Relaxed structures from a DFT study of ClF3 adsorbed on α-cristobalite SiO2(101) with 4.9 Si-CH3 per nm²

They can include metastable forms and reference structures, such as a clean host or a free molecule. Learned potentials proposed many of the starting structures, and made any amorphous part.

A slab (C8ClF3H32O56Si32), relaxed in r2SCAN+rVV10 with the first 40 atoms held:
132
Lattice="12.8567 0 0 -2.0524 12.6918 0 0 0 30" pbc="T T F"
H 7.08 2.814 5
H 3.353 5.987 5
H -0.375 9.16 5
H 8.755 12.333 5
H 1.73 0.184 5.474
H 10.859 3.357 5.474
H 7.132 6.53 5.474
H 3.405 9.703 5.474
O 5.86 1.102 6.332
O 2.133 4.275 6.332
O 11.262 7.448 6.332
O 7.535 10.621 6.332
Si 6.589 2.542 6.355
Si 2.862 5.715 6.355
Si -0.866 8.888 6.355
Si 8.264 12.061 6.355
Si 2.254 0.294 6.843
O 9.267 0.518 6.773
Si 11.383 3.467 6.843
O 5.539 3.691 6.773
Si 7.656 6.64 6.843
O 1.812 6.864 6.773
Si 3.929 9.813 6.843
O 10.941 10.037 6.773
O 0 2.816 6.898
O 9.129 5.989 6.898
O 5.402 9.162 6.898
O 1.675 12.335 6.898
Si 5.232 0.017 7.345
O 2.383 1.84 7.29
Si 1.505 3.19 7.345
O 11.512 5.013 7.29
Si 10.634 6.363 7.345
O 7.785 8.186 7.29
Si 6.907 9.536 7.345
O 4.058 11.358 7.29
O 7.806 2.577 7.414
O 4.078 5.75 7.414
O 0.351 8.923 7.414
O 9.48 12.096 7.414
Si 9.103 1.72 7.84
Si 5.375 4.893 7.842
Si 1.649 8.066 7.84
Si 10.778 11.239 7.846
O 10.408 2.672 7.865
O 6.68 5.846 7.865
O 2.954 9.018 7.865
O -0.773 12.19 7.866
O 5.28 0.646 8.836
O 1.537 3.812 8.84
O 10.693 6.974 8.839
O 6.944 10.158 8.838
O 8.888 1.111 9.315
O 5.162 4.3 9.323
O 1.429 7.469 9.318
O 10.584 10.653 9.344
Si 4.744 0.353 10.33
O 0.276 2.086 10.344
Si 1.009 3.526 10.339
Si 10.158 6.701 10.335
Si 6.422 9.886 10.338
O 1.949 11.61 10.31
O 9.382 5.289 10.366
O 5.696 8.447 10.381
O 9.127 7.884 10.724
O 11.001 0.59 10.818
Si 9.539 1.272 10.782
O 3.701 1.5 10.779
O 7.276 3.764 10.818
Si 5.811 4.441 10.794
O -0.033 4.674 10.791
O 3.56 6.942 10.792
Si 2.089 7.609 10.783
Si -1.628 10.809 10.815
O 5.386 11.038 10.779
O -0.165 10.143 10.894
O 9.698 2.826 11.198
O 5.962 5.99 11.245
O 2.242 9.159 11.224
Si 8.765 4.149 11.343
O -1.518 12.344 11.297
O 5.95 0.377 11.411
Si 12.478 1.003 11.362
O 2.231 3.558 11.4
O 11.361 6.732 11.413
Si 5.037 7.324 11.351
O 7.66 9.942 11.385
Si 1.355 10.513 11.351
O 8.566 0.533 11.834
O 4.846 3.676 11.835
O 1.135 6.838 11.825
Si 8.931 9.044 11.833
Si 3.541 2.71 11.855
Si -0.178 5.888 11.869
O 10.264 10.006 11.869
Si 5.224 12.242 11.861
C 12.374 1.655 13.079
H 11.578 2.401 13.125
C 8.696 4.686 13.105
C 4.919 7.904 13.1
C 1.419 11.17 13.074
H 4.029 8.525 13.217
H 2.336 11.734 13.246
H 0.584 11.851 13.248
H 7.861 5.373 13.255
H 0.441 2.134 13.404
H 9.607 5.19 13.429
H 5.779 8.497 13.412
H 7.819 7.661 13.498
C 8.673 8.34 13.513
C 3.355 2.107 13.584
C -0.337 5.289 13.6
C 5.081 11.618 13.587
H 2.531 1.402 13.696
H 11.701 4.584 13.736
H 4.331 10.836 13.696
H 12.135 0.855 13.782
H 8.537 3.821 13.753
H 4.825 7.055 13.781
H 9.544 7.763 13.832
F -0.506 8.66 13.774
H 1.371 10.364 13.808
H 4.272 1.608 13.906
H 0.587 4.788 13.898
H 6.045 11.208 13.9
Cl -1.515 10.029 14.137
H 3.178 2.947 14.258
H -0.49 6.137 14.27
H 8.478 9.115 14.256
H 4.831 12.431 14.272
F 10.367 11.387 14.616
F -0.796 10.1 15.599

A slab (C8ClF3H32O56Si32), relaxed in r2SCAN+rVV10 with the first 40 atoms held:
132
Lattice="12.8567 0 0 -2.0524 12.6918 0 0 0 30" pbc="T T F"
H 7.08 2.814 5
H 3.353 5.987 5
H -0.375 9.16 5
H 8.755 12.333 5
H 1.73 0.184 5.474
H 10.859 3.357 5.474
H 7.132 6.53 5.474
H 3.405 9.703 5.474
O 5.86 1.102 6.332
O 2.133 4.275 6.332
O 11.262 7.448 6.332
O 7.535 10.621 6.332
Si 6.589 2.542 6.355
Si 2.862 5.715 6.355
Si -0.866 8.888 6.355
Si 8.264 12.061 6.355
Si 2.254 0.294 6.843
O 9.267 0.518 6.773
Si 11.383 3.467 6.843
O 5.539 3.691 6.773
Si 7.656 6.64 6.843
O 1.812 6.864 6.773
Si 3.929 9.813 6.843
O 10.941 10.037 6.773
O 0 2.816 6.898
O 9.129 5.989 6.898
O 5.402 9.162 6.898
O 1.675 12.335 6.898
Si 5.232 0.017 7.345
O 2.383 1.84 7.29
Si 1.505 3.19 7.345
O 11.512 5.013 7.29
Si 10.634 6.363 7.345
O 7.785 8.186 7.29
Si 6.907 9.536 7.345
O 4.058 11.358 7.29
O 7.806 2.577 7.414
O 4.078 5.75 7.414
O 0.351 8.923 7.414
O 9.48 12.096 7.414
Si 9.104 1.72 7.846
Si 5.375 4.893 7.84
Si 1.648 8.066 7.842
Si 10.778 11.239 7.84
O 10.409 2.671 7.867
O 6.68 5.845 7.865
O 2.953 9.019 7.865
O -0.773 12.19 7.865
O 5.27 0.636 8.838
O 1.553 3.818 8.837
O 10.666 6.985 8.84
O 6.965 10.147 8.84
O 8.91 1.135 9.345
O 5.161 4.284 9.315
O 1.435 7.472 9.323
O 10.556 10.642 9.317
Si 4.748 0.368 10.339
O 0.274 2.09 10.311
Si 1.017 3.525 10.33
O 9.404 5.26 10.343
Si 10.138 6.699 10.339
Si 6.431 9.875 10.335
O 5.653 8.464 10.369
O 1.968 11.622 10.388
O 5.402 11.061 10.724
Si 9.555 1.291 10.815
O 3.713 1.523 10.774
O 7.274 3.763 10.818
Si 5.812 4.446 10.782
O -0.026 4.673 10.778
O 3.549 6.936 10.817
Si 2.083 7.613 10.794
O 9.097 7.847 10.791
O -0.168 10.114 10.787
Si -1.639 10.781 10.782
O 11.017 0.625 10.895
O 5.971 6.001 11.196
O 2.234 9.162 11.243
O -1.485 12.332 11.222
O 9.665 2.827 11.296
Si 5.038 7.323 11.343
O 5.985 0.425 11.387
Si 12.538 0.993 11.351
O 2.221 3.549 11.413
Si 8.751 4.177 11.361
O 11.36 6.73 11.401
O 7.634 9.906 11.413
Si 1.307 10.495 11.351
O 4.837 3.709 11.834
O 1.118 6.848 11.834
O 10.266 10.011 11.825
Si 5.205 12.22 11.834
O 8.589 0.491 11.871
Si 3.55 2.724 11.86
Si -0.186 5.882 11.855
Si 8.952 9.061 11.869
C -0.254 1.648 13.075
C 8.646 4.829 13.078
H 7.855 5.581 13.122
C 4.965 7.857 13.106
C 1.178 11.065 13.103
H 0.665 2.208 13.249
H 11.77 2.331 13.249
H 0.309 11.718 13.208
H 4.131 8.545 13.255
H 9.572 5.303 13.406
H 5.876 8.36 13.433
H 2.053 11.621 13.44
H 4.099 10.831 13.498
C 4.95 11.514 13.513
C 3.414 2.091 13.583
C -0.37 5.276 13.583
C 8.792 8.462 13.6
H 2.659 1.314 13.693
H 11.661 4.574 13.696
H 7.971 7.76 13.736
H 12.551 0.841 13.808
H 8.401 4.031 13.78
H 4.804 6.991 13.752
H 1.037 10.212 13.771
H 5.823 10.94 13.832
F 8.62 11.836 13.777
H 4.377 1.672 13.885
H 0.546 4.774 13.902
H 9.715 7.959 13.898
Cl 9.668 0.518 14.14
H 3.176 2.901 14.276
H -0.543 6.116 14.26
H 8.642 9.311 14.27
H 4.752 12.288 14.257
F 8.701 1.879 14.619
F 10.389 0.587 15.601

A slab (C8ClF3H32O56Si32), relaxed in r2SCAN+rVV10 with the first 40 atoms held:
132
Lattice="12.8567 0 0 -2.0524 12.6918 0 0 0 30" pbc="T T F"
H 7.08 2.814 5
H 3.353 5.987 5
H -0.375 9.16 5
H 8.755 12.333 5
H 1.73 0.184 5.474
H 10.859 3.357 5.474
H 7.132 6.53 5.474
H 3.405 9.703 5.474
O 5.86 1.102 6.332
O 2.133 4.275 6.332
O 11.262 7.448 6.332
O 7.535 10.621 6.332
Si 6.589 2.542 6.355
Si 2.862 5.715 6.355
Si -0.866 8.888 6.355
Si 8.264 12.061 6.355
Si 2.254 0.294 6.843
O 9.267 0.518 6.773
Si 11.383 3.467 6.843
O 5.539 3.691 6.773
Si 7.656 6.64 6.843
O 1.812 6.864 6.773
Si 3.929 9.813 6.843
O 10.941 10.037 6.773
O 0 2.816 6.898
O 9.129 5.989 6.898
O 5.402 9.162 6.898
O 1.675 12.335 6.898
Si 5.232 0.017 7.345
O 2.383 1.84 7.29
Si 1.505 3.19 7.345
O 11.512 5.013 7.29
Si 10.634 6.363 7.345
O 7.785 8.186 7.29
Si 6.907 9.536 7.345
O 4.058 11.358 7.29
O 7.806 2.577 7.414
O 4.078 5.75 7.414
O 0.351 8.923 7.414
O 9.48 12.096 7.414
Si 9.103 1.719 7.84
Si 5.375 4.893 7.842
Si 1.648 8.066 7.839
Si 10.778 11.239 7.846
O 10.408 2.672 7.865
O 6.68 5.846 7.865
O 2.954 9.017 7.865
O -0.773 12.19 7.866
O 5.281 0.645 8.837
O 1.537 3.812 8.839
O 10.692 6.975 8.839
O 6.944 10.155 8.838
O 8.888 1.11 9.315
O 5.162 4.3 9.324
O 1.426 7.468 9.316
O 10.584 10.655 9.346
Si 4.743 0.354 10.33
O 0.274 2.086 10.341
Si 1.007 3.526 10.338
Si 10.156 6.703 10.334
Si 6.421 9.889 10.339
O 1.947 11.611 10.312
O 9.377 5.293 10.366
O 5.694 8.452 10.392
O 9.127 7.889 10.723
O 11 0.592 10.821
Si 9.538 1.275 10.782
O 3.701 1.503 10.775
O 7.274 3.764 10.82
Si 5.809 4.441 10.795
O -0.035 4.674 10.789
O 3.558 6.941 10.786
Si 2.087 7.608 10.781
Si -1.629 10.811 10.817
O 5.387 11.045 10.774
O -0.166 10.145 10.896
O 9.698 2.83 11.194
O 5.96 5.991 11.244
O 2.241 9.159 11.221
Si 8.764 4.151 11.342
O -1.52 12.346 11.3
O 5.947 0.377 11.415
Si 12.477 1.006 11.363
O 2.227 3.558 11.401
O 11.359 6.733 11.413
Si 5.032 7.323 11.353
O 7.66 9.948 11.385
Si 1.355 10.513 11.351
O 8.563 0.54 11.834
O 4.842 3.678 11.835
O 1.134 6.838 11.823
Si 8.93 9.048 11.833
Si 3.539 2.711 11.854
Si -0.18 5.888 11.868
O 10.264 10.007 11.871
Si 5.224 12.245 11.86
C 12.373 1.667 13.076
H 11.563 2.398 13.12
C 8.697 4.686 13.106
C 4.899 7.89 13.105
C 1.42 11.166 13.075
H 4.025 8.537 13.21
H 0.596 11.86 13.246
H 7.868 5.38 13.256
H 2.345 11.716 13.252
H 0.433 2.17 13.389
H 9.612 5.182 13.431
H 5.769 8.453 13.444
H 7.813 7.663 13.491
C 8.668 8.341 13.51
C 3.353 2.101 13.58
C -0.338 5.288 13.598
C 5.091 11.611 13.583
H 2.518 1.409 13.69
H 11.705 4.576 13.733
H 4.341 10.829 13.693
H 12.157 0.871 13.788
H 8.53 3.821 13.751
H 4.762 7.036 13.772
H 9.536 7.763 13.833
F -0.523 8.649 13.793
H 1.356 10.361 13.809
H 4.262 1.584 13.895
H 0.59 4.795 13.898
H 6.056 11.197 13.884
Cl -1.517 10.032 14.143
H 3.191 2.939 14.261
H -0.499 6.135 14.267
H 8.469 9.115 14.254
H 4.848 12.419 14.276
F 10.381 11.403 14.61
F -0.8 10.107 15.605

A slab (C8ClF3H32O56Si32), relaxed in r2SCAN+rVV10 with the first 40 atoms held:
132
Lattice="12.8567 0 0 -2.0524 12.6918 0 0 0 30" pbc="T T F"
H 7.08 2.814 5
H 3.353 5.987 5
H -0.375 9.16 5
H 8.755 12.333 5
H 1.73 0.184 5.474
H 10.859 3.357 5.474
H 7.132 6.53 5.474
H 3.405 9.703 5.474
O 5.86 1.102 6.332
O 2.133 4.275 6.332
O 11.262 7.448 6.332
O 7.535 10.621 6.332
Si 6.589 2.542 6.355
Si 2.862 5.715 6.355
Si -0.866 8.888 6.355
Si 8.264 12.061 6.355
Si 2.254 0.294 6.843
O 9.267 0.518 6.773
Si 11.383 3.467 6.843
O 5.539 3.691 6.773
Si 7.656 6.64 6.843
O 1.812 6.864 6.773
Si 3.929 9.813 6.843
O 10.941 10.037 6.773
O 0 2.816 6.898
O 9.129 5.989 6.898
O 5.402 9.162 6.898
O 1.675 12.335 6.898
Si 5.232 0.017 7.345
O 2.383 1.84 7.29
Si 1.505 3.19 7.345
O 11.512 5.013 7.29
Si 10.634 6.363 7.345
O 7.785 8.186 7.29
Si 6.907 9.536 7.345
O 4.058 11.358 7.29
O 7.806 2.577 7.414
O 4.078 5.75 7.414
O 0.351 8.923 7.414
O 9.48 12.096 7.414
Si 9.102 1.719 7.843
Si 5.375 4.892 7.843
Si 1.648 8.066 7.838
Si 10.781 11.239 7.845
O 10.408 2.671 7.865
O 6.68 5.845 7.865
O 2.952 9.019 7.867
O -0.773 12.193 7.864
O 5.293 0.659 8.824
O 1.539 3.797 8.845
O 10.666 6.973 8.844
O 6.932 10.152 8.843
O 8.884 1.12 9.323
O 5.156 4.3 9.325
O 1.423 7.475 9.32
O 10.609 10.639 9.331
Si 4.722 0.381 10.301
Si 0.984 3.546 10.34
Si 10.121 6.713 10.342
Si 6.387 9.879 10.338
O 1.916 11.636 10.261
O 0.197 2.138 10.374
O 9.362 5.288 10.374
O 5.643 8.446 10.359
O 3.673 1.536 10.699
O -0.023 4.738 10.746
Si 9.508 1.271 10.804
O 7.249 3.767 10.848
Si 5.784 4.441 10.806
O 3.527 6.939 10.828
Si 2.067 7.619 10.791
O 9.093 7.887 10.754
Si -1.661 10.823 10.825
O 5.343 11.036 10.765
O 10.97 0.59 10.86
O -0.186 10.159 10.945
O 9.661 2.823 11.236
O 2.235 9.183 11.203
O -1.509 12.378 11.227
O 5.931 5.991 11.253
Si 1.344 10.519 11.262
O 5.908 0.393 11.395
Si 12.458 1.004 11.371
O 2.19 3.554 11.422
Si 8.742 4.16 11.362
O 11.329 6.746 11.419
Si 5.016 7.33 11.355
O 7.595 9.916 11.414
O 8.521 0.518 11.837
Si 3.51 2.696 11.829
O 4.804 3.677 11.836
O 1.09 6.897 11.845
O 10.201 10.067 11.836
Si 5.17 12.238 11.849
Si -0.202 5.913 11.857
Si 8.918 9.075 11.852
F 1.489 11.108 12.732
C 12.401 1.554 13.13
C 8.676 4.732 13.114
C 4.923 7.928 13.097
H 7.856 5.442 13.237
H 4.129 8.671 13.189
H 11.554 2.225 13.285
H 0.45 2.078 13.436
H 9.594 5.226 13.432
H 5.851 8.389 13.435
H 2.588 1.161 13.51
C 3.344 1.949 13.502
H 11.706 4.495 13.638
C -0.359 5.241 13.562
H 7.901 7.727 13.647
C 8.732 8.428 13.563
H 4.013 11.036 13.65
C 4.929 11.624 13.566
H 12.274 0.689 13.786
H 4.298 1.499 13.785
H 8.492 3.887 13.781
H 4.687 7.1 13.77
H 0.579 4.763 13.851
H 9.643 7.91 13.866
F -0.874 8.484 13.925
H 5.77 11.006 13.885
H 3.08 2.693 14.256
H -0.566 6.04 14.275
H 8.564 9.247 14.266
H 4.854 12.469 14.254
Cl -0.808 9.986 14.613
H 1.522 11.892 15.125
F -0.432 12.195 15.567
C 0.915 12.199 15.974
H 3.21 0.521 16.285
H 1.015 11.498 16.802

A slab (C8ClF3H32O56Si32), relaxed in r2SCAN+rVV10 with the first 40 atoms held:
132
Lattice="12.8567 0 0 -2.0524 12.6918 0 0 0 30" pbc="T T F"
H 7.08 2.814 5
H 3.353 5.987 5
H -0.375 9.16 5
H 8.755 12.333 5
H 1.73 0.184 5.474
H 10.859 3.357 5.474
H 7.132 6.53 5.474
H 3.405 9.703 5.474
O 5.86 1.102 6.332
O 2.133 4.275 6.332
O 11.262 7.448 6.332
O 7.535 10.621 6.332
Si 6.589 2.542 6.355
Si 2.862 5.715 6.355
Si -0.866 8.888 6.355
Si 8.264 12.061 6.355
Si 2.254 0.294 6.843
O 9.267 0.518 6.773
Si 11.383 3.467 6.843
O 5.539 3.691 6.773
Si 7.656 6.64 6.843
O 1.812 6.864 6.773
Si 3.929 9.813 6.843
O 10.941 10.037 6.773
O 0 2.816 6.898
O 9.129 5.989 6.898
O 5.402 9.162 6.898
O 1.675 12.335 6.898
Si 5.232 0.017 7.345
O 2.383 1.84 7.29
Si 1.505 3.19 7.345
O 11.512 5.013 7.29
Si 10.634 6.363 7.345
O 7.785 8.186 7.29
Si 6.907 9.536 7.345
O 4.058 11.358 7.29
O 7.806 2.577 7.414
O 4.078 5.75 7.414
O 0.351 8.923 7.414
O 9.48 12.096 7.414
Si 9.103 1.718 7.844
Si 5.376 4.892 7.837
Si 1.65 8.068 7.842
Si 10.777 11.238 7.844
O 10.408 2.672 7.865
O 6.678 5.849 7.867
O 2.957 9.018 7.865
O -0.774 12.19 7.864
O 5.266 0.632 8.844
O 1.542 3.799 8.844
O 10.666 6.978 8.843
O 6.967 10.167 8.829
O 8.885 1.123 9.325
O 5.157 4.292 9.315
O 1.461 7.475 9.329
O 10.56 10.635 9.321
Si 4.731 0.354 10.343
Si 1.006 3.524 10.343
Si 10.133 6.696 10.342
O 5.665 8.464 10.308
Si 6.423 9.901 10.319
O 0.259 2.094 10.37
O 9.393 5.261 10.354
O 1.927 11.618 10.355
O 5.371 11.049 10.721
O 10.992 0.583 10.826
Si 9.528 1.26 10.8
O 3.701 1.518 10.781
O 7.276 3.759 10.816
Si 5.813 4.424 10.781
O -0.033 4.686 10.763
Si 2.065 7.636 10.815
O 9.086 7.847 10.779
O -0.188 10.105 10.825
Si -1.656 10.776 10.796
O 3.544 6.969 10.889
O 9.68 2.808 11.245
O 5.967 5.993 11.192
Si 5.065 7.316 11.243
O -1.507 12.327 11.233
O 2.219 9.178 11.264
O 5.943 0.379 11.417
Si 12.482 0.97 11.355
O 2.221 3.564 11.413
Si 8.765 4.147 11.352
O 11.345 6.728 11.414
O 7.62 9.912 11.397
Si 1.291 10.515 11.364
O 8.556 0.5 11.841
O 4.839 3.695 11.831
O 1.104 6.848 11.832
O 10.232 10.013 11.836
Si 5.206 12.216 11.845
Si 3.538 2.721 11.863
Si -0.198 5.878 11.858
Si 8.925 9.053 11.861
F 5.131 7.854 12.754
C 12.4 1.54 13.106
C 8.673 4.742 13.092
C 1.199 11.125 13.097
H 11.574 2.243 13.226
H 7.931 5.537 13.175
H 0.451 11.918 13.158
H 0.456 2.041 13.431
H 9.623 5.136 13.454
H 4.286 10.687 13.53
H 2.147 11.53 13.453
C 5.034 11.482 13.523
C 3.386 2.123 13.596
C -0.352 5.236 13.574
C 8.686 8.445 13.579
H 2.556 1.433 13.739
H 11.694 4.516 13.68
H 7.768 7.862 13.676
H 12.219 0.693 13.771
H 8.364 3.93 13.756
H 0.891 10.319 13.766
H 5.986 11.04 13.824
H 4.305 1.609 13.887
H 0.575 4.732 13.858
H 9.526 7.823 13.893
H 2.732 8.403 14.029
H 3.253 2.969 14.274
H -0.516 6.058 14.274
H 2.205 6.722 14.305
H 8.62 9.29 14.268
H 4.755 12.227 14.27
Cl 5.221 6.026 14.508
C 2.183 7.737 14.697
F 0.856 8.162 14.756
F 5.258 4.78 15.581
H 2.603 7.773 15.702
